Relaxed surfaces of CdSb4Rh2Mg3Cu2 (P-4m2)

Miller indices refer to the conventional cell with roughly a = 4.4 Å, c = 12.4 Å. A slab's termination, or an adsorbate's site, needn't be the most stable one. Unless it was free, the lattice is the bulk crystal's, which may come from another functional.

A (001) slab (2 Cd, 4 Cu, 6 Mg, 4 Rh and 8 Sb atoms), relaxed in r2SCAN+rVV10 with the first 10 atoms held:
24
Lattice="6.1819 0 0 0 6.1819 0 0 0 26.8214" pbc="T T F"
Sb 0 0 11.772
Mg 3.091 0 11.807
Mg 0 3.091 11.807
Sb 3.091 3.091 11.772
Rh 4.636 1.545 13.302
Rh 1.545 4.636 13.302
Cd 0 0 14.927
Sb 3.091 0 14.927
Sb 0 3.091 14.927
Cd 3.091 3.091 14.927
Cu 4.636 1.545 7.687
Sb 0.041 3.132 8.647
Sb 3.05 6.141 8.647
Mg 2.941 3.241 8.76
Mg 0.15 6.032 8.76
Cu 1.545 1.545 10.229
Cu 4.636 4.636 10.229
Rh 1.545 1.545 16.558
Rh 4.636 4.636 16.558
Mg 3.222 0.131 17.992
Mg 6.051 2.96 17.992
Sb 6.149 0.033 18.094
Sb 3.124 3.058 18.094
Cu 1.545 4.636 19.135

A (001) slab (1 Cd, 2 Cu, 3 Mg, 2 Rh and 4 Sb atoms), relaxed in r2SCAN+rVV10 with the first 6 atoms held:
12
Lattice="4.3712 0 0 0 4.3712 0 0 0 25.3047" pbc="T T F"
Sb 0 0 10.256
Mg 2.186 2.186 10.291
Rh 2.186 0 11.786
Cd 0 0 13.411
Sb 2.186 2.186 13.411
Rh 0 2.186 15.036
Mg 0 0 7.215
Sb 2.186 2.186 7.18
Cu 0 2.186 8.697
Mg 2.186 2.186 16.418
Sb 0 0 16.628
Cu 2.186 0 17.853

A (100) slab (3 Cd, 6 Cu, 9 Mg, 6 Rh and 12 Sb atoms), relaxed in r2SCAN+rVV10 with the first 12 atoms held:
36
Lattice="4.3712 0 0 0 12.4414 0 0 0 25.3081" pbc="T T F"
Cd 0 0 11.561
Rh 2.186 1.625 11.561
Sb 0 3.155 11.561
Mg 0 6.221 11.561
Cu 2.186 7.737 11.561
Sb 0 9.286 11.561
Sb 2.186 0 13.747
Mg 2.186 3.12 13.747
Cu 0 4.704 13.747
Sb 2.186 6.221 13.747
Mg 2.186 9.321 13.747
Rh 0 10.816 13.747
Cd 0 12.335 6.991
Sb 0 9.192 7.147
Sb 0 3.092 7.166
Mg 0 6.157 7.216
Rh 2.186 1.564 7.329
Cu 2.186 7.825 7.311
Rh 0 10.814 9.295
Mg 2.186 3.1 9.361
Cu 0 4.656 9.405
Sb 2.186 6.162 9.352
Mg 2.186 9.328 9.398
Sb 2.186 12.435 9.397
Cd 0 0.078 15.845
Mg 0 6.335 15.876
Cu 2.186 7.783 15.931
Rh 2.186 1.673 16.033
Sb 0 3.192 15.962
Sb 0 9.351 15.988
Mg 2.186 3.419 17.942
Cu 0 4.974 17.96
Rh 0 10.97 18.019
Sb 2.186 12.367 18.11
Sb 2.186 6.328 18.231
Mg 2.186 9.299 18.211

A (101) slab (3 Cd, 6 Cu, 9 Mg, 6 Rh and 12 Sb atoms), relaxed in r2SCAN+rVV10 with the first 14 atoms held:
36
Lattice="4.3712 0 0 0 13.1869 0 0 0 26.7343" pbc="T T F"
Mg 2.186 0.77 11.314
Sb 0 7.312 11.296
Cu 0 2.265 11.839
Sb 2.186 3.696 12.342
Cd 0 10.289 12.342
Rh 2.186 11.822 12.881
Sb 0 0.079 13.388
Mg 2.186 6.621 13.37
Rh 0 8.031 13.865
Mg 0 2.971 14.404
Sb 2.186 9.564 14.404
Cu 2.186 4.402 14.907
Sb 0 5.863 15.42
Mg 2.186 12.508 15.438
Mg 2.186 2.492 7.59
Cu 0 3.942 7.922
Sb 2.186 5.299 8.125
Cd 0 11.763 8.276
Rh 2.186 0.149 8.823
Sb 0 1.526 9.194
Mg 2.186 8.054 9.175
Rh 0 9.524 9.827
Sb 2.186 10.976 10.175
Mg 0 4.494 10.35
Cu 2.186 5.86 10.801
Cu 0 0.799 15.895
Sb 2.186 2.191 16.437
Cd 0 8.815 16.479
Rh 2.186 10.371 16.998
Mg 2.186 5.166 17.455
Sb 0 11.817 17.52
Rh 0 6.519 18.019
Sb 2.186 8.046 18.382
Mg 0 1.481 18.461
Cu 2.186 3.061 18.91
Sb 0 4.305 19.471

A (102) slab (3 Cd, 6 Cu, 9 Mg, 6 Rh and 12 Sb atoms), relaxed in r2SCAN+rVV10 with the first 12 atoms held:
36
Lattice="4.3712 0 0 0 15.2059 0 0 0 23.3525" pbc="T T F"
Mg 0 0.063 10.772
Mg 2.186 3.857 10.767
Cd 0 7.666 10.772
Mg 2.186 11.476 10.778
Cu 2.186 1.304 11.644
Rh 0 5.08 11.626
Rh 2.186 8.996 11.706
Cu 0 12.772 11.688
Sb 0 2.572 12.535
Sb 2.186 6.41 12.56
Sb 0 10.248 12.586
Sb 2.186 14.013 12.56
Mg 0 2.472 7.211
Cd 0 10.207 7.196
Mg 2.186 14.062 7.224
Mg 2.186 6.444 7.328
Cu 0 0.061 8.141
Cu 2.186 3.793 8.125
Rh 0 7.629 8.159
Rh 2.186 11.576 8.164
Sb 0 5.071 8.813
Sb 2.186 8.985 8.902
Sb 2.186 1.306 8.986
Sb 0 12.778 8.959
Cd 0 5.143 14.331
Mg 2.186 1.244 14.369
Mg 2.186 9.052 14.381
Mg 0 12.736 14.473
Rh 0 2.564 15.191
Rh 2.186 6.483 15.232
Cu 0 10.261 15.351
Cu 2.186 13.98 15.365
Sb 2.186 3.852 15.96
Sb 0 7.704 16
Sb 0 0.088 16.053
Sb 2.186 11.475 16.15

A (114) slab (5 Cd, 10 Cu, 15 Mg, 10 Rh and 20 Sb atoms), relaxed in r2SCAN+rVV10:
60
Lattice="6.1819 0 0 0 17.5399 0 0 0 23.2484" pbc="T T F"
Cd 0.113 8.85 7.042
Sb 3.05 0.062 7.146
Sb 3.195 4.525 7.195
Sb 3.113 13.174 7.186
Mg 6.148 0.071 7.302
Cu 4.504 2.258 7.343
Mg 0.018 4.513 7.278
Sb 3.149 8.864 7.259
Mg 0.03 13.148 7.261
Rh 4.642 6.709 7.396
Rh 4.612 11.012 7.438
Cu 4.457 15.395 7.36
Cu 1.558 0.023 9.436
Sb 0.046 2.248 9.369
Mg 3.062 2.202 9.433
Rh 1.626 4.41 9.382
Rh 1.522 8.932 9.399
Sb 0 15.405 9.368
Mg 3.039 15.411 9.436
Sb 0.014 6.647 9.474
Cd 3.062 6.695 9.522
Mg 3.076 11.076 9.463
Sb 6.175 11.078 9.5
Cu 1.556 13.256 9.456
Rh 4.665 2.218 11.527
Sb 3.085 0.045 11.624
Mg 0.011 0.076 11.625
Cd 0.031 4.467 11.624
Sb 3.115 4.467 11.624
Mg 0.011 8.859 11.623
Sb 3.085 8.89 11.624
Sb 3.079 13.237 11.624
Mg 6.181 13.237 11.624
Cu 4.629 15.403 11.558
Rh 4.665 6.716 11.721
Cu 4.629 11.071 11.69
Cd 3.062 2.239 13.726
Sb 6.175 15.396 13.749
Rh 1.522 0.002 13.849
Sb 0.014 2.288 13.775
Mg 3.062 6.733 13.816
Cu 1.558 8.912 13.812
Mg 3.039 11.063 13.813
Cu 1.556 13.218 13.793
Mg 3.076 15.398 13.785
Rh 1.626 4.524 13.867
Sb 0.046 6.687 13.88
Sb 0 11.07 13.88
Rh 4.612 15.463 15.811
Rh 4.642 2.226 15.852
Cu 4.504 6.677 15.906
Mg 6.148 8.864 15.946
Cu 4.457 11.08 15.889
Sb 3.149 0.071 15.989
Mg 0.018 4.422 15.97
Mg 0.03 13.327 15.987
Sb 3.195 4.41 16.053
Sb 3.05 8.873 16.102
Sb 3.113 13.301 16.062
Cd 0.113 0.085 16.207

A (201) slab (5 Cd, 10 Cu, 15 Mg, 10 Rh and 20 Sb atoms), relaxed in r2SCAN+rVV10 with the first 22 atoms held:
60
Lattice="4.3712 0 0 0 25.2638 0 0 0 25.1433" pbc="T T F"
Cu 2.186 19.874 10.681
Sb 0 21.4 10.949
Mg 2.186 8.803 10.955
Rh 0 10.275 11.214
Sb 2.186 11.876 11.495
Cd 0 24.507 11.495
Rh 2.186 0.844 11.776
Sb 0 2.351 12.041
Mg 2.186 14.948 12.035
Cu 0 16.509 12.309
Mg 0 5.371 12.572
Sb 2.186 18.002 12.572
Cu 2.186 6.864 12.834
Sb 0 8.39 13.102
Mg 2.186 21.056 13.108
Rh 0 22.529 13.367
Cd 0 11.497 13.648
Sb 2.186 24.129 13.648
Rh 2.186 13.098 13.929
Mg 2.186 1.938 14.188
Sb 0 14.605 14.194
Cu 0 3.499 14.462
Cd 0 0.086 7.213
Rh 2.186 1.668 7.564
Sb 0 3.183 7.692
Mg 2.186 15.971 8.105
Cu 0 17.457 8.203
Sb 2.186 18.843 8.154
Mg 0 6.135 8.326
Cu 2.186 7.749 8.653
Sb 0 9.134 8.719
Mg 2.186 21.792 8.737
Rh 0 23.379 9.126
Cd 0 12.142 9.16
Sb 2.186 24.897 9.264
Rh 2.186 13.825 9.686
Sb 0 15.245 9.846
Mg 2.186 2.696 9.875
Cu 0 4.225 10.175
Sb 2.186 5.727 10.422
Mg 0 18.456 10.479
Sb 2.186 4.97 14.697
Mg 0 17.704 14.705
Cu 2.186 19.113 14.987
Mg 2.186 8.07 15.211
Sb 0 20.655 15.281
Rh 0 9.499 15.564
Sb 2.186 11.062 15.703
Cd 0 23.861 15.718
Rh 2.186 0.135 16.146
Mg 2.186 14.451 16.179
Sb 0 1.651 16.387
Cu 0 15.991 16.493
Mg 0 4.631 16.835
Cu 2.186 6.249 17.01
Sb 2.186 17.27 17.019
Sb 0 7.566 17.353
Mg 2.186 20.206 17.483
Rh 0 21.898 17.534
Sb 2.186 23.254 17.845

A (203) slab (6 Cd, 12 Cu, 18 Mg, 12 Rh and 24 Sb atoms), relaxed in r2SCAN+rVV10 with the first 28 atoms held:
72
Lattice="4.3712 0 0 0 28.1268 0 0 0 26.9226" pbc="T T F"
Cu 2.186 4.807 11.276
Sb 2.186 9.987 11.536
Cd 0 24.051 11.536
Cu 0 1.104 11.796
Sb 0 6.177 11.999
Mg 2.186 20.272 12.015
Rh 2.186 25.488 12.294
Sb 2.186 2.446 12.503
Mg 0 16.51 12.503
Rh 0 21.594 12.712
Mg 2.186 12.747 12.991
Sb 0 26.842 13.007
Cu 2.186 17.851 13.21
Cd 0 8.968 13.47
Sb 2.186 23.032 13.47
Cu 0 14.149 13.729
Mg 2.186 5.189 13.948
Sb 0 19.222 13.932
Rh 2.186 10.406 14.227
Mg 0 1.427 14.436
Sb 2.186 15.491 14.436
Rh 0 6.512 14.645
Sb 0 11.76 14.941
Mg 2.186 25.792 14.924
Cu 2.186 2.769 15.143
Sb 2.186 7.949 15.403
Cd 0 22.013 15.403
Cu 0 27.193 15.663
Mg 2.186 1.997 7.643
Cd 0 26.137 7.78
Cu 0 3.395 8.163
Mg 2.186 22.373 8.298
Rh 2.186 27.633 8.525
Sb 2.186 4.694 8.559
Mg 0 18.42 8.692
Rh 0 23.659 8.95
Sb 0 0.796 9.084
Mg 2.186 14.8 9.138
Cu 2.186 19.842 9.413
Sb 2.186 25.108 9.506
Cd 0 10.985 9.594
Cu 0 16.126 9.893
Sb 0 21.199 9.937
Mg 2.186 7.255 10.032
Rh 2.186 12.447 10.404
Sb 2.186 17.477 10.567
Mg 0 3.529 10.651
Rh 0 8.598 10.887
Sb 0 13.767 11.026
Mg 2.186 27.825 11.095
Sb 0 4.151 15.894
Mg 2.186 18.134 15.924
Rh 2.186 23.444 16.15
Sb 2.186 0.37 16.353
Mg 0 14.463 16.493
Rh 0 19.55 16.565
Mg 2.186 10.793 16.878
Sb 0 24.809 16.907
Cu 2.186 15.807 17.223
Sb 2.186 20.933 17.16
Cd 0 6.858 17.338
Cu 0 12.122 17.684
Sb 0 17.206 17.737
Mg 2.186 3.148 17.781
Rh 2.186 8.347 18.058
Sb 2.186 13.42 18.321
Mg 0 27.46 18.279
Rh 0 4.394 18.569
Sb 0 9.64 18.641
Cu 2.186 0.848 18.925
Sb 2.186 5.854 19.143
Sb 0 1.986 19.65

A (113) slab (5 Cd, 10 Cu, 15 Mg, 10 Rh and 20 Sb atoms), relaxed in r2SCAN+rVV10 with the first 21 atoms held:
60
Lattice="6.1819 0 0 3.0909 15.5168 0 0 0 26.4387" pbc="T T F"
Rh 1.545 5.902 11.175
Mg 3.091 3.78 11.521
Sb 6.182 3.751 11.5
Cu 1.545 1.586 11.814
Sb 3.091 14.963 12.147
Mg 6.182 14.963 12.147
Cu 4.636 12.824 12.479
Mg 6.182 10.63 12.772
Sb 3.091 10.658 12.793
Rh 4.636 8.508 13.118
Sb 3.091 6.281 13.386
Cd 6.182 6.281 13.386
Rh 4.636 4.055 13.654
Sb 3.091 1.904 13.979
Mg 6.182 1.933 14
Cu 7.727 15.256 14.292
Mg 3.091 13.116 14.625
Sb 6.182 13.116 14.625
Cu 7.727 10.976 14.958
Mg 3.091 8.783 15.25
Sb 6.182 8.811 15.271
Sb 6.059 3.044 7.139
Mg 2.751 3.309 7.48
Cu 1.343 0.934 7.677
Sb 3.124 14.217 7.775
Mg 6.207 14.25 7.851
Cd 6.33 9.941 8.221
Rh 4.631 12.116 8.311
Sb 3.151 9.968 8.424
Mg 6.317 5.565 8.83
Rh 4.684 7.87 8.88
Sb 3.197 5.718 9.06
Cu 4.64 3.469 9.353
Sb 3.094 1.252 9.639
Mg 6.103 1.317 9.693
Cu 7.755 14.654 9.996
Mg 3.085 12.479 10.31
Sb 6.18 12.508 10.337
Rh 7.699 10.365 10.578
Sb 6.191 8.11 10.933
Cd 3.043 8.173 10.966
Rh 1.585 6.676 15.602
Cd 3.04 4.409 15.809
Sb 6.192 4.441 15.84
Rh 1.533 2.189 16.169
Sb 6.163 0.07 16.409
Mg 3.066 0.059 16.452
Cu 4.616 13.429 16.779
Mg 6.12 11.275 17.069
Sb 3.143 11.224 17.178
Cu 4.54 9.019 17.336
Mg 6.203 6.846 17.722
Sb 3.171 6.852 17.793
Rh 4.641 4.664 17.903
Sb 3.095 2.604 18.343
Rh 4.601 0.51 18.448
Cd 6.318 2.62 18.546
Cu 7.766 12.155 18.859
Sb 6.137 13.979 19.046
Mg 3.298 14.216 19.044

A (110) slab (4 Cd, 8 Cu, 12 Mg, 8 Rh and 16 Sb atoms), relaxed in r2SCAN+rVV10:
48
Lattice="6.1819 0 0 0 12.4414 0 0 0 26.7437" pbc="T T F"
Rh 4.652 10.882 7.431
Cu 4.602 4.75 7.739
Cd 2.921 0.149 8.61
Sb 2.964 3.171 8.652
Sb 0.053 6.316 8.711
Mg 0.077 9.275 8.703
Mg 0.131 3.045 8.798
Mg 2.944 6.424 8.838
Sb 3.184 9.335 8.774
Sb 6.134 12.369 8.783
Rh 4.596 1.654 10.147
Rh 1.598 10.842 10.244
Cu 1.526 4.733 10.328
Cu 4.668 7.766 10.346
Sb 3.119 0.011 11.808
Cd 6.155 0.029 11.759
Sb 0.002 3.111 11.818
Mg 3.091 3.123 11.766
Mg 6.181 6.227 11.814
Sb 0.035 9.343 11.834
Mg 3.129 9.353 11.833
Sb 3.1 6.239 11.871
Rh 1.579 1.575 13.342
Cu 4.649 4.666 13.358
Cu 1.558 7.776 13.386
Rh 4.67 10.866 13.402
Mg 0.038 3.089 14.911
Sb 3.126 3.099 14.91
Sb 0.01 6.203 14.873
Mg 3.09 6.214 14.93
Sb 3.093 9.331 14.925
Sb 0.028 12.431 14.935
Mg 0 9.318 14.978
Cd 3.064 12.412 14.985
Cu 1.578 4.676 16.397
Cu 4.617 7.708 16.415
Rh 4.689 1.6 16.5
Rh 1.505 10.788 16.597
Mg 6.035 6.017 17.906
Mg 3.222 9.397 17.946
Sb 3.043 0.073 17.961
Sb 0.093 3.107 17.97
Mg 3.168 3.166 18.041
Sb 3.144 6.125 18.033
Sb 6.055 9.271 18.092
Cd 6.012 12.293 18.134
Cu 1.511 7.691 19.004
Rh 1.561 1.559 19.312
